Relaxed surfaces of MgB4 (Pnma)

Miller indices refer to the conventional cell with roughly a = 5.5 Å, b = 4.4 Å, c = 7.4 Å. A slab's termination, or an adsorbate's site, needn't be the most stable one. Unless it was free, the lattice is the bulk crystal's, which may come from another functional.

A (210) slab (80 B and 20 Mg atoms), relaxed in r2SCAN+rVV10:
100
Lattice="7.3944 0 0 0 10.3252 0 0 0 24.5693" pbc="T T F"
B 7.036 0.776 7.333
B 0.576 3.392 7.345
B 4.056 5.938 7.333
B 3.122 8.555 7.345
Mg 4.794 1.605 7.36
B 1.059 1.839 7.374
B 5.006 4.745 7.371
Mg 6.298 6.767 7.36
B 2.638 7.001 7.374
B 6.086 9.907 7.371
B 2.584 1.317 8.027
B 6.361 3.933 7.952
Mg 2.696 4.054 7.951
B 0.492 4.898 8.013
B 1.113 6.479 8.027
B 4.73 9.096 7.952
Mg 1.002 9.217 7.951
B 3.205 10.061 8.013
B 7.029 2.28 8.238
B 4.063 7.442 8.238
B 3.227 2.053 9.467
B 6.895 4.588 9.54
B 0.47 7.216 9.467
B 4.196 9.751 9.54
B 2.631 0.376 9.618
B 6.239 3.02 9.553
B 1.066 5.539 9.618
B 4.853 8.182 9.553
Mg 6.405 0.409 9.733
Mg 4.687 5.572 9.733
Mg 1.038 2.544 10.304
B 4.767 2.546 10.302
Mg 2.659 7.706 10.304
B 6.325 7.709 10.302
B 4.166 0.857 10.43
B 3.213 3.475 10.371
B 2.531 5.035 10.426
B 6.926 6.02 10.43
B 0.484 8.638 10.371
B 1.166 10.197 10.426
B 0.475 0.604 11.804
B 4.82 1.569 11.826
B 3.222 5.767 11.804
B 6.272 6.732 11.826
B 4.15 3.134 11.874
Mg 6.371 4.095 11.923
B 6.941 8.297 11.874
Mg 4.721 9.258 11.923
B 2.594 4.082 11.964
B 1.103 9.244 11.964
Mg 2.674 1.067 12.646
B 6.291 1.081 12.605
Mg 1.024 6.23 12.646
B 4.8 6.243 12.605
B 0.453 2.028 12.695
B 1.123 3.593 12.744
B 3.244 7.191 12.695
B 2.574 8.756 12.744
B 4.173 4.558 12.766
B 6.919 9.721 12.766
B 6.228 0.128 14.143
B 0.469 4.306 14.14
B 4.863 5.29 14.143
B 3.229 9.468 14.14
B 6.91 1.688 14.199
B 4.181 6.85 14.199
B 1.069 2.617 14.267
Mg 4.735 2.619 14.265
B 2.628 7.779 14.267
Mg 6.356 7.782 14.265
Mg 2.708 4.753 14.836
Mg 0.99 9.916 14.836
B 3.198 0.574 15.029
B 2.542 2.143 15.016
B 6.328 4.786 14.952
B 0.499 5.737 15.029
B 1.156 7.306 15.016
B 4.764 9.949 14.952
B 6.924 3.109 15.102
B 4.167 8.272 15.102
B 3.331 2.883 16.332
B 0.366 8.045 16.332
B 6.282 3.846 16.542
B 4.81 9.009 16.542
B 4.19 0.265 16.556
Mg 6.393 1.109 16.618
B 2.664 1.23 16.617
B 6.902 5.427 16.556
Mg 4.699 6.271 16.618
B 1.033 6.392 16.617
B 1.308 0.418 17.198
B 4.273 1.77 17.225
B 4.757 3.324 17.196
Mg 1.097 3.558 17.209
B 3.339 4.387 17.237
B 2.389 5.581 17.198
B 6.819 6.933 17.225
B 6.335 8.487 17.196
Mg 2.601 8.72 17.209
B 0.359 9.549 17.237

A (100) slab (32 B and 8 Mg atoms), relaxed in r2SCAN+rVV10 with the first 16 atoms held:
40
Lattice="4.3775 0 0 0 7.3944 0 0 0 24.7876" pbc="T T F"
B 2.443 3.234 10.386
B 4.123 3.234 10.386
B 3.283 6.268 10.866
B 1.094 2.571 11.185
B 0.254 6.931 11.665
B 1.935 6.931 11.665
B 1.094 1.093 12.108
Mg 1.094 4.723 12.154
Mg 3.283 2.671 12.633
B 3.283 6.301 12.679
B 2.443 0.464 13.123
B 4.123 0.464 13.123
B 3.283 4.823 13.603
B 1.094 1.126 13.921
B 0.254 4.161 14.401
B 1.935 4.161 14.401
Mg 3.283 2.767 7.638
B 2.484 0.635 7.669
B 4.082 0.635 7.669
B 3.283 6.603 7.658
B 1.094 1.377 8.143
B 3.283 4.978 8.22
Mg 1.094 6.243 8.213
B 0.259 4.249 9.015
B 1.929 4.249 9.015
B 1.094 2.668 9.328
Mg 3.283 0.95 10.044
B 3.283 4.811 10.022
Mg 1.094 6.444 14.743
B 1.094 2.583 14.766
B 3.283 4.726 15.46
B 2.448 3.145 15.772
B 4.118 3.145 15.772
Mg 3.283 1.152 16.574
B 1.094 2.416 16.568
B 3.283 6.018 16.644
B 1.094 0.791 17.13
Mg 1.094 4.628 17.149
B 0.295 6.759 17.118
B 1.894 6.759 17.118

A (101) slab (48 B and 12 Mg atoms), relaxed in r2SCAN+rVV10:
60
Lattice="4.3775 0 0 0 9.1998 0 0 0 26.9143" pbc="T T F"
Mg 3.283 7.615 7.279
B 3.283 0.811 7.522
Mg 1.094 3.366 7.468
B 1.094 6.623 8.141
B 0.283 1.216 8.224
B 1.906 1.216 8.224
B 3.283 4.066 8.364
B 3.283 2.306 8.638
B 0.252 5.089 8.706
B 1.937 5.089 8.706
B 2.437 6.688 9.338
B 4.129 6.688 9.338
B 1.094 0.249 9.508
B 1.094 7.699 9.608
B 3.283 5.147 9.891
B 2.443 1.396 9.959
B 4.124 1.396 9.959
Mg 1.094 3.676 10.497
Mg 3.283 8.466 10.729
B 1.094 1.354 10.978
B 3.283 4.554 11.548
Mg 1.094 6.605 11.685
Mg 3.283 2.256 12.076
B 1.094 0.714 12.591
B 0.252 4.525 12.601
B 1.937 4.525 12.601
B 3.283 7.392 12.872
B 3.283 5.648 13.007
B 0.253 8.398 13.134
B 1.936 8.398 13.134
B 2.442 0.801 13.78
B 4.125 0.801 13.78
B 1.094 3.551 13.907
B 1.094 1.808 14.043
B 2.441 4.674 14.314
B 4.126 4.674 14.314
B 3.283 8.486 14.323
Mg 1.094 6.943 14.839
Mg 3.283 2.595 15.229
B 1.094 4.646 15.366
B 3.283 7.845 15.936
Mg 1.094 0.733 16.185
Mg 3.283 5.523 16.417
B 1.094 4.053 17.023
B 0.254 7.804 16.955
B 1.935 7.804 16.955
B 3.283 1.501 17.306
B 3.283 8.951 17.407
B 0.248 2.512 17.576
B 1.94 2.512 17.576
B 2.441 4.111 18.208
B 4.125 4.111 18.208
B 1.094 6.894 18.276
B 1.094 5.134 18.55
B 2.471 7.984 18.69
B 4.095 7.984 18.69
B 3.283 2.577 18.773
Mg 3.283 5.833 19.446
B 1.094 8.389 19.392
Mg 1.094 1.585 19.635

A (102) slab (64 B and 16 Mg atoms), relaxed in r2SCAN+rVV10:
80
Lattice="4.3775 0 0 0 13.2102 0 0 0 25.6424" pbc="T T F"
Mg 1.094 6.966 7.243
B 1.094 0.25 7.492
Mg 1.094 10.112 7.5
B 1.094 3.462 7.641
B 2.474 4.507 7.648
B 4.092 4.507 7.648
B 3.283 8.126 8.001
B 1.094 1.799 8.129
B 2.477 0.743 8.203
B 4.089 0.743 8.203
B 0.237 12.197 8.191
B 1.952 12.197 8.191
B 3.283 11.177 8.272
B 1.094 5.013 8.478
Mg 3.283 2.821 8.92
B 0.25 8.456 8.995
B 1.939 8.456 8.995
B 3.283 9.627 9.015
Mg 3.283 6.099 9.156
B 3.283 12.694 9.284
B 1.094 4.938 10.248
Mg 1.094 11.491 10.334
Mg 1.094 1.522 10.496
B 1.094 8.001 10.564
B 2.442 9.184 10.567
B 4.124 9.184 10.567
B 3.283 12.734 11.035
B 0.255 3.67 11.246
B 1.934 3.67 11.246
B 3.283 2.624 11.323
B 2.444 5.386 11.328
B 4.122 5.386 11.328
B 1.094 6.42 11.26
B 1.094 9.515 11.558
B 0.254 13.061 12.032
B 1.935 13.061 12.032
B 3.283 1.043 12.057
Mg 3.283 7.529 12.072
B 3.283 4.13 12.342
Mg 3.283 10.714 12.278
B 1.094 9.477 13.3
Mg 1.094 2.892 13.364
B 2.442 0.545 13.61
B 4.124 0.545 13.61
Mg 1.094 6.077 13.571
B 1.094 12.564 13.586
B 3.283 4.092 14.085
B 0.255 8.221 14.315
B 1.934 8.221 14.315
B 1.094 10.983 14.319
B 3.283 7.187 14.382
B 2.443 9.937 14.396
B 4.123 9.937 14.396
B 1.094 0.873 14.608
B 0.254 4.423 15.076
B 1.935 4.423 15.076
B 3.283 5.606 15.078
Mg 3.283 12.085 15.146
Mg 3.283 2.115 15.308
B 3.283 8.669 15.394
B 1.094 0.912 16.358
Mg 1.094 7.508 16.486
B 1.094 3.98 16.628
B 2.439 5.151 16.647
B 4.127 5.151 16.647
Mg 1.094 10.785 16.722
B 3.283 8.593 17.164
B 1.094 2.43 17.371
B 0.288 12.864 17.44
B 1.901 12.864 17.44
B 2.425 1.409 17.451
B 4.141 1.409 17.451
B 3.283 11.807 17.514
B 1.094 5.48 17.642
B 0.286 9.099 17.994
B 1.903 9.099 17.994
B 3.283 10.144 18.001
Mg 3.283 3.495 18.142
B 3.283 0.147 18.15
Mg 3.283 6.641 18.4

A (001) slab (32 B and 8 Mg atoms), relaxed in r2SCAN+rVV10:
40
Lattice="4.3775 0 0 0 5.4734 0 0 0 28.1816" pbc="T T F"
B 2.475 3.512 7.398
B 4.091 3.512 7.398
Mg 3.283 0.255 7.562
B 1.094 4.399 7.7
B 1.094 2.645 7.948
B 1.094 1.537 9.276
B 1.094 5.234 9.279
Mg 3.283 2.9 9.443
B 2.45 0.707 9.914
B 4.117 0.707 9.914
B 0.253 4.752 10.847
B 1.936 4.752 10.847
Mg 1.094 2.509 11.421
B 3.283 0.281 11.488
B 3.283 3.95 11.528
B 3.283 1.207 12.964
B 3.283 3.026 12.999
Mg 1.094 5.237 13.056
B 0.254 2.01 13.624
B 1.935 2.01 13.624
B 2.443 3.463 14.557
B 4.124 3.463 14.557
Mg 3.283 0.236 15.126
B 1.094 2.448 15.183
B 1.094 4.266 15.217
B 1.094 1.523 16.654
B 1.094 5.192 16.693
Mg 3.283 2.965 16.761
B 2.442 0.722 17.334
B 4.124 0.722 17.334
B 0.261 4.767 18.268
B 1.928 4.767 18.268
Mg 1.094 2.574 18.738
B 3.283 0.239 18.902
B 3.283 3.936 18.905
B 3.283 2.829 20.234
B 3.283 1.075 20.482
Mg 1.094 5.219 20.62
B 0.286 1.961 20.784
B 1.903 1.961 20.784

A (210) slab (128 B and 32 Mg atoms), relaxed in r2SCAN+rVV10 with the first 60 atoms held:
160
Lattice="7.3944 0 0 0 10.3252 0 0 0 31.531" pbc="T T F"
B 6.301 1.079 12.623
B 4.79 6.242 12.623
Mg 2.671 1.055 12.662
B 0.464 2.027 12.692
B 1.126 3.594 12.73
Mg 1.026 6.218 12.662
B 3.234 7.19 12.692
B 2.571 8.756 12.73
B 4.161 4.56 12.768
B 6.931 9.723 12.768
B 0.464 4.314 14.122
B 3.234 9.477 14.122
B 6.268 0.118 14.16
B 6.931 1.685 14.198
Mg 4.723 2.657 14.228
B 4.823 5.281 14.16
B 4.161 6.848 14.198
Mg 6.368 7.819 14.228
B 1.093 2.632 14.267
B 2.604 7.795 14.267
B 6.301 4.791 14.943
B 4.79 9.954 14.943
B 3.234 0.576 15.012
Mg 2.671 4.767 14.982
B 0.464 5.739 15.012
Mg 1.026 9.929 14.982
B 2.571 2.143 15.05
B 6.931 3.11 15.089
B 1.126 7.306 15.05
B 4.161 8.272 15.089
B 3.234 2.863 16.442
B 0.464 8.026 16.442
B 4.161 0.234 16.519
Mg 6.368 1.206 16.549
B 6.268 3.83 16.481
B 6.931 5.397 16.519
Mg 4.723 6.369 16.549
B 4.823 8.993 16.481
B 2.604 1.182 16.588
B 1.093 6.344 16.588
Mg 1.026 3.316 17.303
B 4.79 3.341 17.264
B 3.234 4.288 17.333
Mg 2.671 8.479 17.303
B 6.301 8.503 17.264
B 0.464 9.451 17.333
B 1.126 0.692 17.371
B 4.161 1.659 17.409
B 2.571 5.855 17.371
B 6.931 6.822 17.409
B 0.464 1.413 18.763
B 4.823 2.379 18.801
B 4.161 3.946 18.839
B 3.234 6.575 18.763
B 6.268 7.542 18.801
B 6.931 9.109 18.839
B 2.604 4.894 18.908
Mg 6.368 4.918 18.869
B 1.093 10.056 18.908
Mg 4.723 10.081 18.869
B 7.04 0.776 7.33
Mg 4.797 1.601 7.341
B 0.574 3.395 7.344
B 4.052 5.938 7.33
Mg 6.295 6.764 7.341
B 3.123 8.558 7.344
B 1.063 1.844 7.375
B 5.003 4.745 7.366
B 2.634 7.007 7.375
B 6.089 9.907 7.366
B 2.591 1.322 8.026
B 6.359 3.933 7.952
Mg 2.695 4.044 7.951
B 0.489 4.902 8.012
B 1.106 6.484 8.026
B 4.733 9.096 7.952
Mg 1.002 9.207 7.951
B 3.208 10.064 8.012
B 7.029 2.28 8.236
B 4.062 7.443 8.236
B 3.234 2.053 9.469
B 6.897 4.588 9.541
B 0.464 7.216 9.469
B 4.195 9.751 9.541
B 2.632 0.379 9.617
B 6.243 3.019 9.554
B 1.066 5.541 9.617
B 4.849 8.181 9.554
Mg 6.404 0.413 9.723
Mg 4.688 5.575 9.723
Mg 1.045 2.536 10.304
B 4.774 2.544 10.308
Mg 2.653 7.698 10.304
B 6.318 7.706 10.308
B 4.168 0.856 10.436
B 3.218 3.476 10.367
B 2.535 5.036 10.419
B 6.924 6.019 10.436
B 0.479 8.639 10.367
B 1.162 10.199 10.419
B 0.481 0.602 11.805
B 4.822 1.569 11.838
B 3.216 5.765 11.805
B 6.27 6.731 11.838
B 4.149 3.136 11.875
Mg 6.372 4.092 11.905
B 6.942 8.299 11.875
Mg 4.72 9.255 11.905
B 2.593 4.084 11.955
B 1.104 9.247 11.955
Mg 2.675 1.881 19.625
B 6.29 1.889 19.576
Mg 1.022 7.043 19.625
B 4.802 7.051 19.576
B 6.914 0.208 19.726
B 0.452 2.837 19.656
B 1.125 4.404 19.693
B 4.178 5.371 19.726
B 3.245 7.999 19.656
B 2.573 9.567 19.693
B 6.232 0.937 21.112
B 0.47 5.117 21.095
B 4.859 6.099 21.112
B 3.227 10.28 21.095
B 6.915 2.497 21.164
B 1.077 3.429 21.223
Mg 4.742 3.437 21.227
B 4.176 7.659 21.164
B 2.621 8.592 21.223
Mg 6.35 8.6 21.227
Mg 0.991 0.398 21.808
Mg 2.707 5.56 21.808
B 4.763 0.432 21.914
B 6.329 5.594 21.914
B 3.2 1.385 21.99
B 2.546 2.954 21.977
B 0.498 6.547 21.99
B 1.152 8.117 21.977
B 6.931 3.92 22.062
B 4.161 9.082 22.062
B 3.332 3.693 23.295
B 0.365 8.855 23.295
B 4.187 1.071 23.518
B 6.288 4.651 23.504
B 6.905 6.234 23.518
B 4.803 9.814 23.504
Mg 6.393 1.929 23.58
B 2.662 2.04 23.579
Mg 4.699 7.092 23.58
B 1.036 7.203 23.579
B 0.354 0.035 24.201
B 1.306 1.228 24.165
B 4.271 2.578 24.187
B 4.76 4.129 24.156
Mg 1.099 4.372 24.19
B 3.343 5.197 24.201
B 2.392 6.391 24.165
B 6.821 7.74 24.187
B 6.331 9.291 24.156
Mg 2.598 9.534 24.19
